Relaxed structures from a DFT study of a free-standing 0.63 nm thick (001) film of IrSi (Pnma); 8 atomic layers, both faces Si-terminated and cut 0.89 Å above the next Ir layer

They can include metastable forms, forms that only their symmetry keeps from distorting, and reference structures, such as a clean host or a free molecule. Many lattices were held, and may come from another functional.

A bulk crystal (IrSi), relaxed in r2SCAN with the lattice free:
{"group": "Pnma", "cell": {"a": 5.549, "b": 3.257, "c": 6.278}, "sites": [["Ir", "4c", 0.0018, 0.25, 0.7945], ["Si", "4c", 0.1817, 0.25, 0.4369]]}

A bulk crystal (IrSi), relaxed in PBEsol with the lattice free:
{"group": "Pnma", "cell": {"a": 5.537, "b": 3.23, "c": 6.276}, "sites": [["Ir", "4c", 0.0041, 0.25, 0.7957], ["Si", "4c", 0.1825, 0.25, 0.4375]]}

A bulk crystal (IrSi), relaxed in RPBE with the lattice free:
{"group": "Pnma", "cell": {"a": 5.596, "b": 3.29, "c": 6.337}, "sites": [["Ir", "4c", 0.0019, 0.25, 0.7945], ["Si", "4c", 0.182, 0.25, 0.4369]]}

A film (4 Ir and 4 Si atoms), relaxed in PBEsol:
8
Lattice="3.2566 0 0 0 5.5489 0 0 0 20.5" pbc="T T F"
Si 0.814 4.307 7.663
Ir 2.442 2.731 8.535
Ir 2.442 0 8.839
Si 0.814 1.624 9.902
Si 2.442 3.925 10.598
Ir 0.814 0 11.661
Ir 0.814 2.818 11.965
Si 2.442 1.242 12.837

A film (4 Ir and 4 Si atoms), relaxed in r2SCAN:
8
Lattice="3.2566 0 0 0 5.5489 0 0 0 20.5" pbc="T T F"
Si 0.814 4.29 7.653
Ir 2.442 2.707 8.528
Ir 2.442 5.53 8.829
Si 0.814 1.636 9.912
Si 2.442 3.913 10.588
Ir 0.814 0.019 11.671
Ir 0.814 2.841 11.972
Si 2.442 1.258 12.847
